Relaxed structures from a DFT study of the 30° Shockley partial in BAs (F-43m)

They can include metastable forms and reference structures, such as a clean host or a free molecule. Learned potentials proposed many of the starting structures, and made any amorphous part.

A clean dipole's atoms and cell (144 As and 144 B atoms), relaxed in r2SCAN:
288
Lattice="18.0959 -16.6167 0.8433 17.1672 16.6167 -0.6945 0 0 6.7669" pbc="T T T"
As 10.554 7.95 -0.267
B 12.53 8.635 -0.169
B 24.258 8.636 -0.212
B 14.579 3.105 -0.057
As 14.528 5.177 -0.114
As 20.398 5.177 -0.093
B 16.484 5.865 -0.092
B 22.337 5.874 -0.138
As 16.465 7.937 -0.105
As 22.318 7.936 -0.147
B 18.421 8.624 -0.1
As 12.547 10.72 -0.148
As 18.426 10.695 -0.077
B 14.524 11.398 -0.085
B 20.378 11.381 -0.096
As 18.509 2.413 -0.02
B 20.444 3.109 -0.047
As 14.572 13.473 -0.017
As 20.403 13.453 -0.041
B 16.548 14.167 0.007
As 16.664 -0.353 0.088
B 12.8 0.333 0.077
B 18.593 0.341 0.067
B 22.656 -2.408 0.223
As 10.906 -0.387 0.152
B 10.94 -2.472 0.256
As 24.711 -5.853 0.379
B 9.052 -5.303 0.401
As 9.054 -3.283 0.397
As 26.688 -3.017 0.421
As 7.09 -5.938 0.498
B 26.683 -5.13 0.471
B 5.176 -2.475 0.608
As 5.227 -0.373 0.742
B 28.709 -2.374 0.774
B 3.344 0.352 0.827
As 34.775 -0.356 0.971
B 32.859 0.353 1.018
As 3.546 2.435 1.007
B 5.552 3.112 1.082
As 28.855 -0.295 1.155
As 5.595 5.191 1.157
B 29.115 3.185 1.295
As 29.139 5.233 1.323
B 7.581 5.855 1.32
B 25.252 5.911 1.443
B 9.567 8.661 1.39
As 9.649 2.365 1.499
As 27.181 2.522 1.486
As 11.565 5.171 1.495
As 23.322 5.193 1.54
As 13.517 7.945 1.54
As 25.24 7.959 1.45
As 21.435 2.42 1.645
B 11.609 3.091 1.564
B 23.36 3.127 1.582
As 17.471 5.174 1.61
B 13.53 5.866 1.558
B 19.418 5.864 1.599
As 19.397 7.931 1.587
B 15.483 8.629 1.583
B 21.343 8.62 1.557
As 15.495 10.705 1.608
As 21.342 10.682 1.576
B 17.459 11.392 1.625
As 8.095 -0.564 1.747
B 21.533 0.349 1.728
As 15.576 2.412 1.661
B 17.52 3.104 1.659
As 17.499 13.466 1.687
B 19.457 14.161 1.678
B 17.751 -13.474 1.844
As 13.749 -0.361 1.803
As 19.601 -0.349 1.76
As 25.398 -0.295 1.752
B 9.905 0.313 1.809
B 15.678 0.341 1.77
As 15.793 -14.173 1.854
As 17.798 -11.402 1.906
B 19.761 -10.712 1.924
As 19.779 -8.637 1.949
B 15.866 -7.945 1.945
As 15.851 -5.877 1.934
B 17.797 -5.185 1.922
As 11.915 -3.144 1.95
As 17.753 -3.114 1.873
B 13.839 -2.433 1.886
B 19.697 -2.421 1.87
B 13.914 -10.698 1.958
As 13.92 -8.636 1.976
B 21.744 -7.95 1.991
As 21.738 -5.871 1.974
B 11.946 -5.211 1.99
B 23.701 -5.173 2.035
As 23.668 -3.093 1.965
B 25.621 -2.358 2.021
As 25.695 -8.661 2.139
B 10.023 -7.981 2.078
As 10.016 -5.932 2.085
B 8.07 -2.57 2.079
As 27.679 -5.854 2.207
B 6.118 -5.255 2.214
B 27.168 0.569 2.173
As 6.13 -3.203 2.251
B 29.665 -5.193 2.376
As 29.707 -3.113 2.45
B 6.347 0.316 2.411
B 31.711 -2.44 2.526
As 2.385 -0.361 2.502
B 0.467 0.35 2.55
As 31.905 -0.355 2.695
B 30.029 0.349 2.775
As 6.555 2.385 2.768
As 30.081 2.453 2.927
B 28.169 5.922 3.036
B 8.578 3.029 3.093
B 26.208 3.286 3.138
As 8.579 5.139 3.057
As 26.207 5.29 3.132
As 10.554 7.952 3.117
B 10.555 5.854 3.151
B 22.344 5.873 3.245
As 22.321 7.935 3.236
B 12.529 8.638 3.217
B 24.266 8.626 3.172
As 12.544 10.723 3.239
As 12.62 2.401 3.305
As 24.326 2.457 3.278
B 14.574 3.102 3.328
B 20.451 3.107 3.335
As 14.525 5.175 3.27
As 20.403 5.176 3.29
B 16.482 5.864 3.292
As 16.465 7.937 3.278
B 18.421 8.625 3.283
As 18.429 10.696 3.305
B 14.521 11.4 3.303
B 20.383 11.384 3.286
As 20.417 13.457 3.339
B 18.615 0.342 3.445
B 24.362 0.367 3.391
As 18.516 2.413 3.362
As 14.565 13.475 3.373
B 16.54 14.167 3.397
As 18.702 -14.176 3.525
B 20.679 -13.477 3.549
As 16.682 -0.352 3.467
As 22.477 -0.337 3.459
B 12.742 0.332 3.481
B 14.849 -13.464 3.574
As 14.881 -11.396 3.628
As 20.733 -11.404 3.616
B 16.831 -10.706 3.609
As 16.843 -8.636 3.632
B 18.797 -7.946 3.636
As 18.784 -5.875 3.624
B 14.87 -5.19 3.625
B 20.739 -5.185 3.645
As 14.828 -3.122 3.579
As 20.695 -3.113 3.588
B 10.927 -2.459 3.643
B 16.763 -2.423 3.552
B 22.642 -2.407 3.61
As 10.81 -0.394 3.556
B 22.71 -10.723 3.679
As 11.005 -8.651 3.745
As 22.733 -8.639 3.7
B 12.945 -7.951 3.68
As 12.932 -5.89 3.671
B 24.707 -7.952 3.796
As 24.713 -5.855 3.762
B 9.028 -5.239 3.79
As 9.015 -3.172 3.789
As 26.703 -3.032 3.798
As 7.089 -5.934 3.882
B 26.689 -5.137 3.851
B 5.206 -2.479 3.988
B 27.23 0.565 3.997
B 28.737 -2.392 4.136
As 5.342 -0.392 4.1
B 3.415 0.342 4.182
As 34.75 -0.355 4.38
As 28.988 -0.319 4.415
B 32.829 0.351 4.431
As 3.56 2.428 4.382
B 5.558 3.105 4.455
As 5.599 5.188 4.535
B 29.134 3.193 4.645
As 27.214 2.513 4.717
As 29.146 5.237 4.696
B 7.583 5.854 4.701
B 9.566 8.662 4.775
As 9.623 2.355 4.889
B 11.596 3.082 4.949
As 11.559 5.165 4.88
As 23.319 5.195 4.933
B 13.527 5.862 4.942
B 25.25 5.914 4.855
As 13.517 7.941 4.923
As 25.239 7.961 4.853
B 21.342 8.618 4.94
As 25.525 -0.28 5.012
As 15.579 2.412 5.041
As 21.431 2.421 5.038
B 17.522 3.104 5.041
B 23.354 3.129 4.974
As 17.471 5.174 4.992
B 19.418 5.863 4.981
As 19.396 7.93 4.97
B 15.484 8.627 4.966
As 15.497 10.702 4.99
As 21.339 10.679 4.961
B 17.461 11.391 5.007
B 15.689 0.341 5.139
B 21.514 0.348 5.137
As 17.504 13.465 5.067
B 19.464 14.16 5.056
As 15.785 -14.173 5.245
B 17.746 -13.473 5.234
As 13.766 -0.361 5.167
As 19.59 -0.35 5.163
B 9.797 0.3 5.247
As 17.796 -11.401 5.292
B 13.918 -10.695 5.337
B 19.759 -10.71 5.309
As 19.779 -8.635 5.333
B 15.867 -7.944 5.329
As 15.851 -5.877 5.318
B 17.796 -5.185 5.307
As 11.918 -3.145 5.326
As 17.751 -3.115 5.258
As 23.681 -3.081 5.343
B 13.843 -2.433 5.263
B 19.694 -2.421 5.257
As 13.922 -8.634 5.359
B 21.745 -7.947 5.375
As 10.018 -5.934 5.449
As 21.741 -5.867 5.356
B 11.948 -5.212 5.368
B 23.707 -5.166 5.416
B 25.646 -2.345 5.384
As 25.696 -8.661 5.522
B 10.024 -7.982 5.45
B 8.043 -2.564 5.547
As 27.675 -5.852 5.594
B 6.113 -5.261 5.601
As 6.116 -3.212 5.65
B 29.659 -5.187 5.765
As 29.694 -3.102 5.846
B 31.692 -2.433 5.918
As 8.035 -0.56 5.911
As 2.416 -0.362 5.863
B 0.498 0.35 5.915
B 6.234 0.334 5.852
As 31.807 -0.342 6.11
B 29.857 0.383 6.198
As 6.529 2.397 6.162
As 30.032 2.465 6.317
As 8.574 5.14 6.443
B 28.174 5.909 6.417
B 8.568 3.034 6.481
B 26.269 3.116 6.51
As 26.242 5.199 6.508
B 10.553 5.853 6.535
B 24.512 0.38 6.739
As 12.63 2.403 6.684
As 24.349 2.44 6.653
As 22.559 -0.338 6.819
As 18.713 -14.176 6.903
B 20.687 -13.479 6.927
B 16.758 -2.424 6.937
B 14.826 -13.471 6.961
As 14.872 -11.399 7.013
As 20.737 -11.405 6.997
B 16.826 -10.709 6.993
As 16.841 -8.637 7.016
B 18.797 -7.946 7.02
As 18.786 -5.873 7.007
B 14.865 -5.19 7.01
B 20.743 -5.182 7.028
As 14.823 -3.121 6.964
As 20.702 -3.108 6.969
B 22.713 -10.726 7.06
As 10.999 -8.651 7.128
As 22.734 -8.641 7.082
B 12.942 -7.954 7.063
As 12.926 -5.89 7.055
B 24.707 -7.952 7.179

A clean dipole's atoms and cell (144 As and 144 B atoms), relaxed in r2SCAN:
288
Lattice="18.1754 -16.62 0.9855 17.0826 16.62 -0.8389 0 0 6.7669" pbc="T T T"
B 11.254 8.631 -0.278
As 11.272 10.719 -0.258
As 13.25 5.156 -0.206
B 15.211 5.856 -0.165
B 21.085 5.883 -0.179
As 15.196 7.931 -0.188
As 21.06 7.947 -0.195
B 17.154 8.628 -0.171
B 23.004 8.639 -0.246
As 17.163 10.702 -0.157
As 22.997 10.698 -0.229
B 13.249 11.396 -0.184
B 19.119 11.401 -0.161
As 17.266 2.411 -0.056
B 19.201 3.112 -0.081
As 19.145 5.182 -0.142
As 19.152 13.474 -0.116
B 15.267 14.167 -0.091
As 15.465 -0.366 0.118
B 11.612 0.309 0.127
B 17.392 0.342 0.073
B 15.573 -2.437 0.224
B 21.437 -2.397 0.238
As 13.649 -3.149 0.287
As 11.762 -5.935 0.427
As 25.5 -3.026 0.424
B 9.798 -2.57 0.411
B 7.859 -5.252 0.548
B 25.493 -5.131 0.479
As 7.86 -3.199 0.579
B 26.007 0.567 0.607
B 4.021 -2.445 0.702
B 8.05 0.32 0.72
B 27.532 -2.393 0.767
As 4.098 -0.352 0.806
B 2.18 0.356 0.845
As 31.466 -3.147 0.862
As 33.548 -0.359 1.01
As 27.766 -0.319 1.035
B 4.271 3.149 0.987
B 31.618 0.343 1.051
As 8.246 2.39 1.063
As 31.714 2.435 1.147
B 6.296 5.904 1.118
B 27.892 3.189 1.244
As 25.972 2.517 1.314
As 27.893 5.232 1.288
B 10.268 3.025 1.394
As 10.263 5.133 1.357
B 23.994 5.922 1.443
As 12.239 7.924 1.434
As 23.976 7.971 1.44
As 16.206 5.17 1.544
As 22.064 5.204 1.513
B 12.241 5.834 1.454
B 18.156 5.869 1.543
As 18.135 7.941 1.522
B 14.209 8.617 1.493
B 20.084 8.639 1.504
As 14.225 10.697 1.509
As 20.087 10.709 1.518
B 16.191 11.392 1.539
B 22.037 11.403 1.482
As 24.305 -0.274 1.622
As 14.314 2.393 1.604
As 20.189 2.427 1.626
B 16.262 3.099 1.612
B 22.111 3.137 1.564
As 16.233 13.467 1.588
B 18.194 14.171 1.591
B 20.296 0.356 1.747
As 18.381 -0.349 1.785
B 14.452 0.326 1.794
As 20.472 -14.173 1.939
As 16.565 -3.126 1.925
B 18.498 -2.42 1.901
As 12.523 -0.399 1.875
B 16.586 -13.482 1.963
As 16.626 -11.41 2.005
As 22.495 -11.397 2.03
B 18.581 -10.71 2
As 18.597 -8.635 2.014
B 14.692 -7.964 2.038
B 20.556 -7.934 2.031
As 14.677 -5.899 2.023
As 20.548 -5.857 2.007
B 16.614 -5.195 1.985
B 22.51 -5.151 2.046
As 22.477 -3.069 1.97
B 12.657 -2.464 1.977
B 24.44 -2.337 2.008
B 12.753 -10.72 2.069
As 12.754 -8.669 2.089
As 24.494 -8.629 2.123
B 10.771 -5.24 2.13
As 10.747 -3.174 2.122
B 8.844 -7.978 2.201
B 26.467 -7.949 2.241
As 8.831 -5.926 2.218
As 26.481 -5.848 2.224
B 6.934 -2.474 2.317
B 28.464 -5.19 2.405
As 4.979 -3.147 2.365
As 7.05 -0.386 2.414
As 28.494 -3.105 2.48
As 1.203 -0.353 2.52
B 5.117 0.349 2.489
B 30.492 -2.439 2.559
As 30.594 -0.348 2.733
B 34.542 0.347 2.701
As 5.249 2.437 2.668
B 7.247 3.111 2.748
B 28.639 0.378 2.814
As 7.282 5.193 2.822
As 28.793 2.461 2.917
B 30.753 3.134 2.863
B 9.266 5.852 2.999
B 26.92 5.903 3.01
As 9.281 7.952 2.983
B 25.026 3.12 3.106
As 24.987 5.202 3.097
B 11.255 8.629 3.103
B 22.995 8.655 3.138
As 11.274 10.716 3.121
As 11.316 2.349 3.192
As 23.107 2.446 3.247
B 13.289 3.071 3.25
As 13.245 5.15 3.179
As 19.141 5.185 3.242
B 15.209 5.852 3.219
B 21.08 5.886 3.205
As 15.194 7.929 3.196
As 21.057 7.951 3.189
B 17.154 8.627 3.213
As 17.163 10.702 3.227
As 22.991 10.705 3.158
B 13.251 11.394 3.195
B 19.12 11.401 3.222
B 23.289 0.387 3.348
As 17.264 2.412 3.326
B 19.197 3.116 3.303
As 19.153 13.474 3.265
B 15.27 14.166 3.287
As 21.339 -0.33 3.434
B 17.385 0.341 3.447
As 15.472 -0.367 3.486
As 17.549 -14.18 3.636
B 19.509 -13.471 3.64
As 19.503 -3.104 3.613
B 15.573 -2.438 3.603
B 21.451 -2.398 3.618
B 11.507 0.296 3.564
As 13.707 -11.417 3.745
As 19.555 -11.398 3.688
B 15.656 -10.721 3.709
B 21.52 -10.701 3.717
As 15.666 -8.651 3.723
As 21.541 -8.621 3.734
B 17.615 -7.95 3.705
As 17.601 -5.879 3.683
B 13.691 -5.219 3.716
B 19.551 -5.177 3.682
As 13.651 -3.152 3.663
B 11.773 -7.992 3.791
B 23.51 -7.924 3.792
As 11.762 -5.941 3.789
As 23.513 -5.834 3.771
As 25.487 -3.012 3.814
As 9.823 -8.664 3.866
B 7.854 -5.255 3.938
B 25.487 -5.123 3.866
B 9.774 -2.565 3.878
As 7.847 -3.207 3.98
B 4.024 -2.447 4.082
As 31.471 -3.149 4.239
B 27.507 -2.377 4.173
As 9.748 -0.56 4.231
As 4.116 -0.353 4.173
B 7.944 0.336 4.161
B 2.188 0.355 4.216
As 33.558 -0.359 4.372
B 31.639 0.344 4.41
B 4.275 3.146 4.366
As 27.641 -0.298 4.542
As 8.223 2.4 4.457
As 31.719 2.434 4.524
B 6.298 5.9 4.5
B 27.874 3.181 4.661
As 10.259 5.136 4.743
As 27.886 5.229 4.683
B 10.259 3.03 4.782
B 12.239 5.835 4.839
B 23.995 5.917 4.796
As 12.238 7.926 4.817
As 23.975 7.966 4.801
As 25.942 2.521 4.85
B 22.115 3.134 4.94
As 16.208 5.172 4.928
As 22.065 5.201 4.887
B 18.157 5.87 4.928
As 18.135 7.941 4.906
B 14.209 8.618 4.876
B 20.084 8.638 4.888
As 14.224 10.699 4.893
As 20.085 10.707 4.903
B 16.191 11.394 4.923
B 22.032 11.4 4.869
As 14.323 2.394 4.985
As 20.191 2.426 5.001
B 16.266 3.102 4.994
As 16.231 13.47 4.971
B 18.195 14.172 4.975
As 24.18 -0.29 5.13
B 20.308 0.356 5.108
As 12.618 -0.393 5.24
As 18.381 -0.349 5.152
B 14.507 0.326 5.159
As 20.474 -14.173 5.32
B 16.587 -13.481 5.342
As 16.562 -3.123 5.307
B 18.497 -2.419 5.282
As 16.627 -11.41 5.388
As 22.497 -11.398 5.411
B 18.581 -10.71 5.383
As 18.597 -8.636 5.398
B 14.69 -7.962 5.422
B 20.554 -7.936 5.414
As 14.673 -5.897 5.406
As 20.545 -5.861 5.391
B 16.612 -5.193 5.369
B 22.503 -5.157 5.432
As 22.464 -3.081 5.359
B 12.67 -2.477 5.357
B 24.415 -2.351 5.411
B 12.748 -10.717 5.457
As 12.748 -8.659 5.474
As 24.495 -8.63 5.505
B 10.795 -5.306 5.507
As 10.785 -3.285 5.497
B 25.948 0.571 5.548
B 8.843 -7.987 5.58
B 26.468 -7.951 5.622
As 8.836 -5.94 5.598
As 26.484 -5.85 5.604
B 6.905 -2.469 5.703
B 28.471 -5.197 5.784
As 4.966 -3.152 5.753
As 6.937 -0.366 5.819
As 28.507 -3.116 5.853
B 30.51 -2.447 5.935
As 1.205 -0.352 5.904
B 5.052 0.359 5.896
As 30.688 -0.361 6.089
B 34.528 0.346 6.085
As 5.238 2.443 6.059
B 7.242 3.118 6.141
B 28.809 0.344 6.162
B 30.775 3.141 6.242
As 7.278 5.197 6.21
As 28.842 2.448 6.294
B 9.264 5.854 6.385
B 26.912 5.922 6.397
As 9.28 7.954 6.368
B 24.966 3.289 6.5
As 24.952 5.293 6.487
As 11.342 2.359 6.57
As 23.086 2.464 6.638
B 13.301 3.081 6.631
As 9.804 -0.565 6.834
As 21.259 -0.33 6.838
B 23.14 0.375 6.764
As 17.544 -14.181 7.02
B 19.508 -13.474 7.023
As 19.497 -3.109 6.998
As 13.715 -11.414 7.125
As 19.554 -11.4 7.071
B 15.66 -10.719 7.091
B 21.52 -10.703 7.1
As 15.668 -8.65 7.106
As 21.541 -8.622 7.117
B 17.615 -7.95 7.088
As 17.6 -5.88 7.066
B 13.691 -5.217 7.105
B 19.547 -5.179 7.066
B 11.774 -7.984 7.19
B 23.511 -7.926 7.175
As 23.515 -5.836 7.153
As 9.824 -8.652 7.253

A clean dipole's atoms and cell (142 As and 142 B atoms), relaxed in r2SCAN:
284
Lattice="18.0656 -16.5604 0.8876 17.0259 16.5604 -0.9454 0 0 6.7669" pbc="T T T"
B 11.207 8.598 -0.363
B 22.91 8.622 -0.381
As 11.222 10.688 -0.357
As 22.909 10.68 -0.361
As 13.166 5.108 -0.289
B 15.128 5.814 -0.257
B 20.99 5.865 -0.289
As 15.119 7.892 -0.287
As 20.97 7.925 -0.314
B 17.075 8.59 -0.278
As 17.088 10.662 -0.271
B 13.192 11.36 -0.294
B 19.041 11.357 -0.282
B 19.107 3.096 -0.171
As 19.054 5.161 -0.243
As 19.081 13.424 -0.239
B 15.206 14.12 -0.216
As 17.172 2.395 -0.147
As 15.357 -0.371 -0.002
As 21.248 -0.328 0.021
B 11.454 0.247 -0.014
B 17.294 0.336 -0.021
B 23.188 0.387 0.001
B 15.491 -2.426 0.128
As 13.568 -3.122 0.19
B 21.37 -2.388 0.152
As 25.369 -3.013 0.312
As 11.674 -5.835 0.354
B 25.361 -5.117 0.35
B 9.719 -2.396 0.41
B 7.826 -5.198 0.511
As 7.835 -3.132 0.558
As 31.299 -3.125 0.639
B 27.379 -2.347 0.553
B 4.007 -2.446 0.683
As 27.488 -0.254 0.749
As 4.148 -0.368 0.795
As 33.376 -0.353 0.765
B 8.053 0.229 0.787
B 2.209 0.344 0.828
B 31.441 0.357 0.787
As 31.562 2.439 0.931
As 8.246 2.293 1.046
B 4.286 3.108 0.971
B 27.74 3.175 1.07
As 27.758 5.225 1.118
B 6.295 5.839 1.095
As 25.83 2.469 1.248
B 10.216 2.994 1.337
As 10.219 5.095 1.295
B 23.896 5.89 1.29
As 12.183 7.892 1.348
As 23.88 7.944 1.29
As 21.967 5.185 1.398
B 12.18 5.802 1.375
B 18.069 5.84 1.443
As 18.051 7.907 1.414
B 14.144 8.583 1.395
B 19.997 8.605 1.387
As 14.161 10.662 1.402
As 20.003 10.668 1.397
B 16.122 11.353 1.425
B 21.946 11.359 1.353
As 14.22 2.363 1.513
As 20.097 2.415 1.534
B 16.171 3.074 1.522
B 22.015 3.125 1.469
As 16.122 5.14 1.45
As 16.167 13.424 1.467
B 18.128 14.118 1.469
As 12.389 -0.416 1.701
As 18.3 -0.348 1.696
As 24.217 -0.237 1.739
B 14.354 0.31 1.664
B 20.235 0.354 1.681
As 20.375 -14.134 1.828
As 16.482 -3.106 1.83
B 18.418 -2.409 1.809
B 16.49 -13.429 1.854
As 16.532 -11.363 1.906
As 22.388 -11.382 1.916
B 18.486 -10.675 1.896
As 18.502 -8.604 1.913
B 20.457 -7.914 1.924
As 14.592 -5.858 1.935
As 20.451 -5.839 1.905
B 16.531 -5.168 1.891
B 22.408 -5.143 1.94
As 22.386 -3.058 1.88
B 12.591 -2.45 1.882
B 24.35 -2.32 1.939
B 12.667 -10.649 1.988
As 12.666 -8.589 2.016
As 24.376 -8.628 1.999
B 14.61 -7.916 1.95
B 8.792 -7.929 2.149
B 26.334 -7.935 2.095
As 26.343 -5.835 2.078
B 10.698 -5.15 2.07
As 10.657 -3.044 2.07
As 8.784 -5.873 2.173
B 28.311 -5.162 2.208
As 4.948 -3.144 2.348
As 28.345 -3.072 2.253
B 6.883 -2.473 2.291
B 30.336 -2.421 2.332
As 1.215 -0.356 2.506
As 7.107 -0.427 2.455
As 30.441 -0.34 2.454
B 5.148 0.322 2.504
B 34.371 0.347 2.473
B 28.502 0.386 2.483
As 5.255 2.398 2.657
As 28.676 2.459 2.712
B 7.255 3.031 2.735
B 30.615 3.147 2.652
As 7.275 5.124 2.799
B 26.797 5.904 2.842
B 9.236 5.811 2.946
As 9.247 7.91 2.928
B 24.898 3.157 2.979
As 24.87 5.215 2.956
B 11.207 8.598 3.02
B 22.91 8.622 3.002
As 11.222 10.688 3.027
As 22.909 10.68 3.022
As 11.207 2.277 3.108
As 13.166 5.108 3.094
As 19.054 5.161 3.141
B 15.128 5.814 3.126
B 20.99 5.865 3.094
As 15.119 7.892 3.096
As 20.97 7.925 3.07
B 17.075 8.59 3.105
As 17.088 10.662 3.113
B 13.192 11.36 3.09
B 19.041 11.357 3.102
As 19.081 13.424 3.145
As 17.172 2.395 3.236
As 22.993 2.446 3.164
B 13.2 3.022 3.167
B 19.107 3.096 3.213
B 15.206 14.12 3.167
As 15.357 -0.371 3.382
As 21.247 -0.328 3.405
B 11.454 0.247 3.37
B 17.294 0.335 3.362
B 23.188 0.386 3.383
As 17.447 -14.128 3.528
B 19.411 -13.434 3.531
As 19.419 -3.09 3.521
B 15.491 -2.426 3.511
B 21.37 -2.388 3.536
As 19.454 -11.366 3.582
B 15.57 -10.669 3.612
B 21.417 -10.682 3.606
As 15.58 -8.605 3.632
As 21.435 -8.605 3.624
B 17.526 -7.917 3.606
As 17.514 -5.851 3.587
B 13.615 -5.176 3.632
B 19.461 -5.158 3.582
As 13.568 -3.122 3.574
As 13.624 -11.348 3.655
B 11.692 -7.903 3.73
B 23.398 -7.921 3.673
As 11.674 -5.835 3.737
As 23.401 -5.83 3.656
B 25.361 -5.117 3.734
As 25.37 -3.013 3.695
As 9.761 -8.603 3.814
B 9.719 -2.397 3.793
B 7.826 -5.199 3.894
As 7.835 -3.132 3.942
B 27.379 -2.347 3.936
As 31.299 -3.125 4.022
B 4.007 -2.446 4.066
As 33.376 -0.353 4.149
As 27.488 -0.254 4.132
As 4.148 -0.368 4.179
B 8.053 0.23 4.17
B 2.209 0.344 4.212
B 31.441 0.357 4.17
As 31.562 2.439 4.314
As 8.245 2.293 4.429
B 4.286 3.108 4.354
B 27.74 3.174 4.453
As 27.758 5.224 4.502
B 6.295 5.839 4.478
As 25.829 2.469 4.632
B 10.216 2.994 4.72
As 10.219 5.095 4.678
B 23.896 5.89 4.673
As 12.183 7.892 4.731
As 23.88 7.944 4.673
B 21.946 11.359 4.737
As 16.122 5.14 4.834
As 21.967 5.185 4.781
B 12.18 5.802 4.758
B 18.069 5.84 4.827
As 18.051 7.907 4.798
B 14.144 8.583 4.778
B 19.997 8.605 4.77
As 14.161 10.662 4.786
As 20.003 10.668 4.781
B 16.122 11.352 4.809
As 14.22 2.363 4.897
As 20.097 2.415 4.918
B 16.171 3.074 4.905
B 22.015 3.125 4.852
As 16.167 13.424 4.85
B 18.128 14.118 4.852
B 14.354 0.31 5.047
As 12.389 -0.415 5.085
As 18.3 -0.348 5.079
As 24.215 -0.236 5.122
B 20.236 0.354 5.065
As 20.375 -14.134 5.211
B 16.49 -13.429 5.238
As 16.482 -3.106 5.214
B 18.418 -2.409 5.192
As 16.532 -11.363 5.289
As 22.388 -11.382 5.299
B 18.486 -10.675 5.28
As 18.502 -8.604 5.297
B 14.609 -7.916 5.334
B 20.457 -7.914 5.307
As 14.592 -5.858 5.318
As 20.451 -5.839 5.288
B 16.53 -5.168 5.275
B 22.408 -5.143 5.323
As 22.386 -3.058 5.263
B 12.591 -2.45 5.265
B 24.351 -2.319 5.322
B 12.667 -10.649 5.372
As 12.666 -8.589 5.4
As 24.376 -8.628 5.382
B 8.792 -7.929 5.532
B 26.334 -7.935 5.478
As 26.343 -5.835 5.461
B 10.698 -5.15 5.454
As 10.657 -3.044 5.453
As 8.784 -5.873 5.557
B 28.311 -5.162 5.592
As 28.345 -3.072 5.637
As 4.948 -3.144 5.732
B 6.883 -2.473 5.674
B 30.336 -2.421 5.716
As 7.107 -0.427 5.838
As 30.441 -0.34 5.837
As 1.216 -0.356 5.889
B 5.148 0.323 5.888
B 34.371 0.347 5.857
B 28.502 0.386 5.867
As 5.255 2.398 6.04
B 30.616 3.147 6.035
As 28.676 2.459 6.095
B 7.255 3.031 6.118
As 7.275 5.124 6.182
B 26.797 5.904 6.225
As 24.87 5.215 6.34
B 9.236 5.811 6.33
As 9.247 7.91 6.312
B 24.898 3.157 6.363
As 11.207 2.277 6.492
As 22.994 2.446 6.548
B 13.2 3.022 6.55
As 17.447 -14.128 6.912
B 19.411 -13.434 6.914
As 19.419 -3.09 6.905
As 19.454 -11.366 6.965
As 13.624 -11.348 7.039
B 15.57 -10.669 6.996
B 21.417 -10.682 6.989
As 15.58 -8.605 7.015
As 21.435 -8.605 7.007
B 17.526 -7.917 6.99
As 17.514 -5.851 6.97
As 23.401 -5.83 7.039
B 13.615 -5.176 7.016
B 19.461 -5.158 6.965
B 11.692 -7.903 7.114
B 23.398 -7.921 7.056
As 9.761 -8.603 7.197

The stacking fault alone (6 As and 6 B atoms), relaxed in r2SCAN:
12
Lattice="2.9301 0 1.6917 -0.9767 16.6213 -1.6917 0 0 3.3834" pbc="T T T"
B 1.465 5.894 0.846
As 1.465 7.965 0.846
B -0.489 11.418 0.846
As -0.489 13.488 0.846
B 1.465 14.181 0.846
As 1.465 16.272 0.846
B 0.488 0.349 2.538
As 0.488 2.439 2.538
B 2.442 3.135 2.538
As 2.442 5.203 2.538
B 0.488 8.656 2.538
As 0.488 10.728 2.538
